Relaxed structures from a DFT study of Co on Zn's site at the I1 stacking fault on (0001) in ZnO (P63mc)

They can include metastable forms and reference structures, such as a clean host or a free molecule. Learned potentials proposed many of the starting structures, and made any amorphous part.

A guest at one site (CoO108Zn107, net moment 3 μB), relaxed in r2SCAN:
216
Lattice="9.7068 -5.6042 0 0 11.2085 0 -1.6178 0.934 23.4646" pbc="T T T"
O 4.854 -2.802 1.971
O 8.089 -2.802 1.971
O 0 0 1.971
O 3.236 0 1.971
O 6.472 0 1.971
O 1.618 2.802 1.971
O 4.854 2.802 1.971
O 8.089 2.802 1.971
O 0 5.604 1.971
O 3.236 5.604 1.971
O 6.472 5.604 1.971
O 1.618 8.406 1.971
Zn 6.472 -3.736 2.6
Zn 1.618 -0.934 2.6
Zn 4.854 -0.934 2.6
Zn 8.089 -0.934 2.6
Zn 0 1.868 2.6
Zn 3.236 1.868 2.6
Zn 6.472 1.868 2.6
Zn 1.618 4.67 2.6
Zn 4.854 4.67 2.6
Zn 8.089 4.67 2.6
Zn 0 7.472 2.6
Zn 3.236 7.472 2.6
O 6.472 -3.736 4.578
O 1.618 -0.934 4.578
O 4.854 -0.934 4.577
O 8.09 -0.934 4.578
O 0.001 1.868 4.577
O 3.236 1.868 4.577
O 6.472 1.868 4.577
O 1.618 4.67 4.577
O 4.854 4.67 4.578
O 8.09 4.67 4.577
O 0.001 7.472 4.578
O 3.236 7.472 4.577
Zn 4.854 -2.802 5.206
Zn 8.09 -2.802 5.206
Zn 0.001 0 5.206
Zn 3.236 0 5.206
Zn 6.472 0 5.206
Zn 1.618 2.802 5.206
Zn 4.854 2.802 5.206
Zn 8.09 2.802 5.206
Zn 0.001 5.604 5.206
Zn 3.236 5.604 5.206
Zn 6.472 5.604 5.206
Zn 1.618 8.406 5.206
O 4.854 -2.802 7.184
O 8.089 -2.802 7.184
O 0 0 7.184
O 3.236 0 7.184
O 6.472 0 7.184
O 1.618 2.802 7.184
O 4.854 2.802 7.184
O 8.089 2.802 7.184
O 0 5.604 7.184
O 3.236 5.604 7.184
O 6.472 5.604 7.184
O 1.618 8.406 7.184
Zn 6.472 -3.737 7.812
Zn 1.618 -0.934 7.813
Zn 4.854 -0.934 7.812
Zn 8.089 -0.934 7.812
Zn 0.001 1.868 7.813
Zn 3.236 1.868 7.813
Zn 6.472 1.868 7.812
Zn 1.618 4.67 7.813
Zn 4.854 4.67 7.813
Zn 8.089 4.67 7.812
Zn 0 7.472 7.812
Zn 3.236 7.472 7.812
O 6.472 -3.737 9.79
O 1.618 -0.934 9.79
O 4.854 -0.934 9.79
O 8.09 -0.934 9.79
O 0.001 1.868 9.79
O 3.236 1.868 9.79
O 6.472 1.868 9.79
O 1.618 4.67 9.79
O 4.854 4.67 9.79
O 8.089 4.67 9.79
O 0.001 7.472 9.79
O 3.236 7.472 9.79
Zn 4.854 -2.802 10.42
Zn 8.089 -2.802 10.42
Zn 0 0 10.42
Zn 3.236 0 10.42
Zn 6.472 0 10.42
Zn 1.618 2.802 10.421
Zn 4.854 2.802 10.42
Zn 8.09 2.802 10.42
Zn 0.001 5.604 10.42
Zn 3.236 5.604 10.42
Zn 6.472 5.604 10.421
Zn 1.618 8.406 10.42
O 4.854 -2.802 12.403
O 8.089 -2.803 12.403
O 0 0 12.403
O 3.236 0 12.403
O 6.472 0 12.403
O 1.618 2.802 12.405
O 4.854 2.802 12.403
O 8.089 2.802 12.403
O 0.001 5.604 12.403
O 3.236 5.604 12.403
O 6.472 5.604 12.403
O 1.618 8.406 12.403
Zn 8.089 -4.671 13.033
Zn 3.236 -1.868 13.033
Zn 6.472 -1.869 13.033
Zn 1.618 0.932 13.033
Zn 4.854 0.934 13.033
Zn 8.09 0.934 13.033
Zn -0.001 3.736 13.033
Zn 3.237 3.736 13.033
Zn 6.472 3.736 13.033
Zn 1.618 6.538 13.033
Zn 4.854 6.538 13.033
Zn 0 9.34 13.033
O 8.089 -4.671 15.01
O 3.236 -1.869 15.01
O 6.471 -1.869 15.01
O 1.618 0.929 15.009
O 4.854 0.934 15.01
O 8.089 0.934 15.01
O -0.003 3.738 15.009
O 3.24 3.738 15.009
O 6.472 3.736 15.01
O 1.618 6.538 15.01
O 4.854 6.538 15.01
O 0 9.34 15.01
Zn 4.854 -2.803 15.64
Zn 8.089 -2.803 15.64
Zn 0 -0.001 15.64
Zn 3.236 -0.001 15.64
Zn 6.472 -0.001 15.639
Co 1.618 2.802 15.634
Zn 4.854 2.802 15.64
Zn 8.089 2.802 15.64
Zn 0 5.604 15.64
Zn 3.236 5.604 15.64
Zn 6.471 5.604 15.639
Zn 1.618 8.406 15.639
O 4.854 -2.802 17.617
O 8.089 -2.802 17.617
O 0 0 17.617
O 3.236 0 17.617
O 6.472 0 17.617
O 1.618 2.802 17.618
O 4.854 2.802 17.617
O 8.089 2.802 17.617
O 0 5.604 17.617
O 3.236 5.604 17.617
O 6.472 5.604 17.617
O 1.618 8.406 17.617
Zn 8.089 -4.671 18.246
Zn 3.236 -1.868 18.246
Zn 6.472 -1.868 18.246
Zn 1.618 0.935 18.244
Zn 4.854 0.934 18.246
Zn 8.089 0.934 18.246
Zn 0.001 3.735 18.244
Zn 3.235 3.735 18.244
Zn 6.472 3.736 18.246
Zn 1.618 6.538 18.246
Zn 4.854 6.538 18.246
Zn 0.001 9.34 18.246
O 8.089 -4.671 20.223
O 3.236 -1.868 20.223
O 6.472 -1.868 20.223
O 1.618 0.933 20.223
O 4.854 0.934 20.223
O 8.089 0.934 20.223
O 0 3.736 20.223
O 3.236 3.736 20.223
O 6.472 3.736 20.223
O 1.618 6.538 20.223
O 4.854 6.538 20.223
O 0 9.34 20.223
Zn 4.854 -2.802 20.852
Zn 8.09 -2.802 20.852
Zn 0.001 0 20.852
Zn 3.236 0 20.852
Zn 6.472 0 20.852
Zn 1.618 2.802 20.851
Zn 4.854 2.802 20.852
Zn 8.089 2.802 20.852
Zn 0 5.604 20.852
Zn 3.236 5.604 20.852
Zn 6.472 5.604 20.852
Zn 1.618 8.406 20.852
O 4.854 -2.802 22.83
O 8.09 -2.802 22.829
O 0 0 22.829
O 3.236 0 22.829
O 6.472 0 22.83
O 1.618 2.802 22.829
O 4.854 2.802 22.829
O 8.089 2.802 22.83
O 0 5.604 22.829
O 3.236 5.604 22.829
O 6.472 5.604 22.83
O 1.618 8.406 22.83
Zn 3.236 -1.868 23.458
Zn 6.472 -1.868 23.458
Zn -1.617 0.934 23.458
Zn 1.618 0.934 23.458
Zn 4.854 0.934 23.458
Zn 0.001 3.736 23.458
Zn 3.236 3.736 23.458
Zn 6.472 3.736 23.458
Zn -1.617 6.538 23.458
Zn 1.618 6.538 23.458
Zn 4.854 6.538 23.458
Zn 0 9.34 23.458

A guest at one site (CoO108Zn107, net moment 3 μB), relaxed in r2SCAN:
216
Lattice="9.7068 -5.6042 0 0 11.2085 0 -1.6178 0.934 23.4646" pbc="T T T"
O 4.853 -2.802 1.971
O 8.089 -2.802 1.971
O 0 0 1.971
O 3.235 0 1.971
O 6.471 0 1.971
O 1.617 2.802 1.971
O 4.853 2.802 1.971
O 8.089 2.802 1.971
O 0 5.604 1.971
O 3.235 5.604 1.971
O 6.471 5.604 1.971
O 1.617 8.406 1.971
Zn 6.471 -3.736 2.6
Zn 1.616 -0.934 2.598
Zn 4.853 -0.934 2.6
Zn 8.089 -0.934 2.6
Zn 0 1.867 2.598
Zn 3.235 1.868 2.6
Zn 6.471 1.868 2.6
Zn 1.617 4.67 2.6
Zn 4.853 4.67 2.6
Zn 8.09 4.67 2.598
Zn 0 7.472 2.6
Zn 3.235 7.472 2.6
O 6.471 -3.736 4.577
O 1.618 -0.934 4.576
O 4.853 -0.934 4.577
O 8.089 -0.934 4.577
O 0 1.868 4.576
O 3.235 1.868 4.577
O 6.471 1.868 4.577
O 1.618 4.67 4.577
O 4.853 4.67 4.577
O 8.089 4.67 4.576
O 0 7.472 4.577
O 3.235 7.472 4.577
Zn 4.853 -2.802 5.206
Zn 8.089 -2.803 5.205
Zn 0 0 5.205
Zn 3.235 0 5.205
Zn 6.471 0 5.206
Zn 1.617 2.802 5.205
Zn 4.853 2.802 5.206
Zn 8.089 2.802 5.205
Zn 0 5.604 5.206
Zn 3.235 5.604 5.206
Zn 6.471 5.604 5.205
Zn 1.618 8.406 5.205
O 4.853 -2.802 7.183
O 8.089 -2.802 7.183
O 0 0 7.183
O 3.235 0 7.183
O 6.471 0 7.183
O 1.617 2.802 7.183
O 4.853 2.802 7.183
O 8.089 2.802 7.183
O 0 5.604 7.183
O 3.235 5.604 7.183
O 6.471 5.604 7.183
O 1.617 8.406 7.183
Zn 6.471 -3.736 7.812
Zn 1.617 -0.934 7.812
Zn 4.853 -0.934 7.812
Zn 8.089 -0.934 7.812
Zn 0 1.868 7.812
Zn 3.235 1.868 7.812
Zn 6.471 1.868 7.812
Zn 1.618 4.67 7.812
Zn 4.853 4.67 7.812
Zn 8.089 4.67 7.812
Zn 0 7.472 7.812
Zn 3.235 7.472 7.812
O 6.471 -3.736 9.789
O 1.618 -0.934 9.789
O 4.853 -0.934 9.789
O 8.089 -0.934 9.789
O 0 1.868 9.789
O 3.235 1.868 9.789
O 6.471 1.868 9.789
O 1.618 4.67 9.789
O 4.853 4.67 9.789
O 8.089 4.67 9.789
O 0 7.472 9.789
O 3.235 7.472 9.789
Zn 4.853 -2.802 10.42
Zn 8.089 -2.802 10.42
Zn 0 0 10.42
Zn 3.235 0 10.42
Zn 6.471 0 10.42
Zn 1.618 2.802 10.42
Zn 4.853 2.802 10.42
Zn 8.089 2.802 10.42
Zn 0 5.604 10.42
Zn 3.236 5.604 10.42
Zn 6.471 5.604 10.42
Zn 1.618 8.406 10.42
O 4.853 -2.802 12.402
O 8.089 -2.802 12.402
O 0 0 12.402
O 3.235 0 12.402
O 6.471 0 12.402
O 1.617 2.802 12.402
O 4.853 2.802 12.402
O 8.089 2.802 12.402
O 0 5.604 12.402
O 3.235 5.604 12.402
O 6.471 5.604 12.402
O 1.617 8.406 12.402
Zn 8.089 -4.67 13.032
Zn 3.235 -1.868 13.032
Zn 6.471 -1.868 13.032
Zn 1.617 0.934 13.032
Zn 4.853 0.934 13.032
Zn 8.089 0.934 13.032
Zn 0 3.736 13.032
Zn 3.235 3.736 13.032
Zn 6.471 3.736 13.032
Zn 1.618 6.538 13.032
Zn 4.853 6.538 13.032
Zn 0 9.34 13.032
O 8.089 -4.67 15.01
O 3.235 -1.868 15.009
O 6.471 -1.868 15.01
O 1.617 0.934 15.01
O 4.853 0.934 15.009
O 8.089 0.934 15.009
O -0.001 3.736 15.01
O 3.235 3.736 15.009
O 6.471 3.736 15.01
O 1.617 6.538 15.009
O 4.853 6.538 15.01
O 0 9.34 15.01
Zn 4.853 -2.802 15.638
Zn 8.089 -2.802 15.639
Zn 0 0 15.639
Zn 3.235 0 15.638
Zn 6.471 0 15.638
Zn 1.617 2.802 15.638
Zn 4.853 2.802 15.638
Zn 8.089 2.802 15.638
Zn 0 5.604 15.638
Zn 3.235 5.604 15.638
Zn 6.471 5.604 15.639
Zn 1.617 8.406 15.638
O 4.853 -2.802 17.616
O 8.089 -2.803 17.617
O -0.001 0 17.617
O 3.235 0 17.616
O 6.471 0 17.616
O 1.618 2.802 17.616
O 4.853 2.802 17.616
O 8.089 2.802 17.616
O 0 5.604 17.616
O 3.235 5.604 17.616
O 6.471 5.604 17.617
O 1.618 8.406 17.616
Zn 8.089 -4.67 18.246
Zn 3.235 -1.868 18.245
Zn 6.471 -1.868 18.244
Zn 1.618 0.934 18.244
Zn 4.853 0.934 18.245
Zn 8.089 0.934 18.245
Zn 0 3.736 18.244
Zn 3.235 3.736 18.245
Zn 6.471 3.736 18.244
Zn 1.618 6.538 18.245
Zn 4.853 6.538 18.244
Zn 0 9.34 18.244
O 8.089 -4.671 20.225
O 3.235 -1.868 20.223
O 6.47 -1.868 20.222
O 1.618 0.934 20.222
O 4.853 0.934 20.222
O 8.089 0.934 20.223
O 0 3.736 20.222
O 3.235 3.736 20.223
O 6.471 3.735 20.222
O 1.617 6.538 20.222
O 4.853 6.538 20.222
O -0.001 9.34 20.222
Zn 4.853 -2.802 20.851
Zn 8.089 -2.801 20.851
Zn 0.001 -0.001 20.851
Zn 3.235 0 20.851
Zn 6.471 0 20.851
Zn 1.617 2.802 20.851
Zn 4.853 2.802 20.851
Zn 8.089 2.802 20.851
Zn 0 5.604 20.851
Zn 3.235 5.604 20.851
Zn 6.469 5.603 20.851
Zn 1.617 8.406 20.851
O 4.853 -2.802 22.829
O 8.089 -2.798 22.827
O 0.004 -0.003 22.827
O 3.236 0 22.829
O 6.471 0 22.829
O 1.618 2.802 22.829
O 4.853 2.801 22.829
O 8.089 2.802 22.829
O 0 5.604 22.829
O 3.235 5.604 22.829
O 6.467 5.601 22.827
O 1.617 8.406 22.829
Co 8.089 -4.671 23.451
Zn 3.235 -1.868 23.458
Zn 6.471 -1.868 23.458
Zn 1.618 0.934 23.458
Zn 4.853 0.934 23.458
Zn 0 3.736 23.458
Zn 3.236 3.736 23.458
Zn 6.471 3.735 23.458
Zn -1.618 6.537 23.458
Zn 1.618 6.538 23.458
Zn 4.853 6.538 23.458
Zn 0 9.34 23.458
